Relaxed structures: Fddd Ag2SeO4(011) on Fd-3m CoCr2O4(110)

1 cell of Ag2SeO4(011) on 1 of CoCr2O4(110), with [100] along [1-10]; the film is strained by +0.1% and −1.5% in the plane and +1.1% along its normal. The learned potential PET-MAD placed the film on the substrate, for up to three pairs of terminations. DFT then relaxed up to 6 Å on each side of the interface, with the rest of the substrate held and the rest of the film rigid, and the same atoms of each slab alone.

The interface (24 Ag, 14 Co, 28 Cr, 104 O and 12 Se atoms), relaxed in r2SCAN+rVV10:
182
Lattice="5.8707 0 0 0 8.3025 0 0 0 57.6" pbc="T T F"
O 2.947 0.71 6.536
O 2.936 5.435 6.922
Cr 2.939 7.324 6.962
Co 2.937 2.014 7.938
O 1.422 3.236 8.25
O 4.452 3.236 8.252
Cr 1.599 5.065 8.325
Cr 4.272 5.063 8.329
O 1.546 7.075 8.292
O 4.326 7.072 8.297
Co 0 8.095 8.548
O 0.002 5.113 9.437
Cr 0.003 3.056 9.515
O 2.934 5.313 9.698
O 2.935 0.911 9.815
O 0 1.134 9.831
Cr 2.935 7.27 9.781
Co 0 6.178 11.146
Cr 1.482 1.072 11.172
Cr 4.389 1.073 11.171
O 1.306 3.016 11.153
O 4.564 3.016 11.153
Co 2.935 4.059 11.221
O 1.574 7.364 11.186
O 4.295 7.364 11.187
O 2.935 0.947 12.506
O 0 1.129 12.506
Cr 0 3.113 12.634
Cr 2.935 7.265 12.634
O 0 5.098 12.763
O 2.935 5.28 12.763
Co 0 0 14.102
Co 2.935 2.076 14.102
O 1.339 3.204 14.102
O 4.532 3.204 14.102
Cr 1.468 5.189 14.102
Cr 4.403 5.189 14.102
O 1.596 7.174 14.102
O 4.275 7.174 14.102
O 0 5.098 15.441
O 2.935 5.28 15.441
Cr 0 3.113 15.57
Cr 2.935 7.265 15.57
O 2.935 0.947 15.698
O 0 1.129 15.698
Cr 1.468 1.038 17.038
Cr 4.403 1.038 17.038
O 1.339 3.023 17.038
O 4.532 3.023 17.038
Co 2.935 4.151 17.038
Co 0 6.227 17.038
O 1.596 7.356 17.038
O 4.275 7.356 17.038
O 2.935 0.947 18.377
O 0 1.129 18.377
Cr 0 3.113 18.505
Cr 2.935 7.265 18.505
O 0 5.098 18.634
O 2.935 5.28 18.634
Co 0 0 19.973
Co 2.935 2.076 19.973
O 1.339 3.204 19.973
O 4.532 3.204 19.973
Cr 1.468 5.189 19.973
Cr 4.403 5.189 19.973
O 1.596 7.174 19.973
O 4.275 7.174 19.973
O 0 5.098 21.312
O 2.935 5.28 21.312
Cr 0 3.113 21.441
Cr 2.935 7.265 21.441
O 2.935 0.947 21.569
O 0 1.129 21.569
Cr 1.467 1.041 22.906
Cr 4.403 1.042 22.909
O 1.323 3.007 22.896
O 4.549 3.007 22.9
Co 2.935 4.107 22.898
Co 5.869 6.215 22.912
O 1.594 7.357 22.896
O 4.272 7.356 22.898
O 2.933 0.934 24.238
O 5.869 1.107 24.261
Cr 2.931 7.267 24.34
Cr 0.007 3.083 24.441
O 5.866 5.08 24.509
O 2.93 5.291 24.465
O 1.449 3.232 25.669
O 4.442 3.226 25.682
Cr 1.485 5.135 25.791
Cr 4.37 5.12 25.788
O 4.274 7.138 25.795
O 1.594 7.172 25.817
Co 5.86 8.299 25.85
Co 2.937 2.098 25.87
O 2.922 5.298 27.077
O 5.857 5.267 27.243
Cr 2.985 7.242 27.192
O 3.15 0.837 27.349
O 5.825 0.876 27.634
Ag 3.273 3.55 28.264
Se 4.632 0.711 28.838
O 4.058 7.368 28.827
Se 0.275 4.912 28.896
O 0.973 3.425 28.956
Ag 1.74 0.262 29.188
O 1.259 6.13 29.423
O 3.706 1.929 29.633
O 4.789 4.837 29.84
O 5.641 0.517 30.212
Ag 1.432 2.346 30.945
Ag 3.274 6.408 30.865
Ag 4.548 2.973 31.607
Ag 0.128 7.093 31.679
O 2.102 0.305 31.948
O 2.544 4.449 31.95
O 0.64 3.032 33.155
O 4.006 7.183 33.158
Se 3.047 0.222 33.317
Se 1.595 4.376 33.317
O 4.003 1.565 33.478
O 0.638 5.718 33.478
O 2.113 0.115 34.693
O 2.528 4.268 34.693
Ag 0.108 1.419 34.831
Ag 4.535 5.569 34.832
Ag 3.041 2.288 35.892
Ag 1.597 6.439 35.899
O 5.054 3.587 36.033
O 5.46 7.743 36.034
O 1.07 2.14 37.254
O 3.576 6.291 37.251
Se 0.111 3.481 37.412
Se 4.53 7.636 37.412
O 3.573 0.675 37.573
O 1.067 4.825 37.574
O 5.049 3.374 38.788
O 5.464 7.528 38.789
Ag 1.6 0.526 38.928
Ag 3.043 4.678 38.926
Ag 4.533 1.396 39.994
Ag 0.106 5.547 39.988
O 2.525 2.7 40.129
O 2.119 6.846 40.128
O 0.64 1.248 41.346
O 4.006 5.399 41.349
Se 1.595 2.592 41.508
Se 3.047 6.74 41.508
O 0.638 3.934 41.669
O 4.003 8.084 41.669
O 2.528 2.485 42.884
O 2.113 6.634 42.884
Ag 4.535 3.785 43.023
Ag 0.108 7.937 43.022
Ag 3.041 0.504 44.084
Ag 1.597 4.655 44.09
O 5.054 1.803 44.224
O 5.46 5.959 44.225
O 1.07 0.356 45.445
O 3.576 4.508 45.441
Se 0.111 1.697 45.603
Se 4.53 5.852 45.603
O 1.067 3.041 45.765
O 3.573 7.194 45.764
O 5.041 1.585 46.966
O 5.469 5.741 46.968
Ag 3.064 2.976 47.159
Ag 1.584 7.114 47.157
Ag 0.165 3.78 48.185
Ag 4.434 7.931 48.186
O 2.437 1.035 48.331
O 2.186 5.158 48.334
O 4.023 3.678 49.602
O 0.601 7.821 49.553
Se 1.565 0.852 49.74
Se 3.042 5.003 49.757
O 0.585 2.187 49.944
O 4.009 6.35 49.947
Ag 4.482 1.482 50.544
Ag 0.119 5.649 50.538
O 2.554 0.67 51.041
O 2.04 4.83 51.048

The strained slab of Fddd Ag2SeO4(011) alone (24 Ag, 48 O and 12 Se atoms), relaxed in r2SCAN+rVV10:
84
Lattice="5.8707 0 0 0 8.3025 0 0 0 38.4" pbc="T T F"
O 4.908 5.337 7.613
O 5.408 1.247 7.653
Ag 1.483 0.438 8.135
Ag 2.987 4.516 8.147
O 0.991 3.824 8.738
O 3.457 8.028 8.746
Se 0.046 5.188 8.899
Se 4.45 1.042 8.97
O 1.041 6.502 9.012
O 3.52 2.387 9.23
O 5.355 0.809 10.347
O 5.068 5.08 10.329
Ag 1.436 2.266 10.5
Ag 3.014 6.425 10.473
Ag 4.533 3.102 11.53
Ag 0.138 7.188 11.507
O 2.118 0.3 11.7
O 2.523 4.451 11.695
O 0.645 2.994 12.904
O 4.01 7.145 12.907
Se 3.051 0.184 13.065
Se 1.6 4.338 13.065
O 4.007 1.528 13.227
O 0.642 5.68 13.226
O 2.118 0.077 14.441
O 2.533 4.231 14.442
Ag 0.112 1.381 14.579
Ag 4.54 5.531 14.581
Ag 3.046 2.25 15.641
Ag 1.602 6.401 15.647
O 5.059 3.549 15.781
O 5.465 7.705 15.782
O 1.075 2.102 17.003
O 3.58 6.254 16.999
Se 0.116 3.443 17.161
Se 4.535 7.598 17.161
O 3.578 0.637 17.322
O 1.072 4.787 17.322
O 5.053 3.337 18.537
O 5.468 7.49 18.537
Ag 1.605 0.488 18.676
Ag 3.048 4.64 18.675
Ag 4.537 1.358 19.743
Ag 0.111 5.51 19.737
O 2.529 2.662 19.878
O 2.123 6.809 19.877
O 0.645 1.211 21.095
O 4.01 5.362 21.098
Se 1.6 2.555 21.256
Se 3.051 6.703 21.256
O 0.642 3.897 21.418
O 4.007 8.046 21.418
O 2.533 2.447 22.633
O 2.118 6.596 22.632
Ag 4.54 3.748 22.772
Ag 0.112 7.9 22.77
Ag 3.046 0.466 23.832
Ag 1.602 4.617 23.838
O 5.059 1.766 23.972
O 5.465 5.921 23.973
O 1.075 0.319 25.194
O 3.58 4.47 25.19
Se 0.116 1.66 25.352
Se 4.535 5.814 25.352
O 1.072 3.003 25.513
O 3.578 7.156 25.513
O 5.045 1.547 26.715
O 5.474 5.704 26.716
Ag 3.069 2.938 26.907
Ag 1.589 7.076 26.905
Ag 0.17 3.742 27.934
Ag 4.439 7.894 27.934
O 2.441 0.997 28.079
O 2.191 5.12 28.082
O 0.606 7.783 29.302
O 4.028 3.641 29.351
Se 1.57 0.815 29.489
Se 3.047 4.965 29.505
O 0.59 2.149 29.692
O 4.014 6.312 29.695
Ag 4.487 1.444 30.292
Ag 0.124 5.612 30.287
O 2.559 0.632 30.789
O 2.045 4.793 30.796
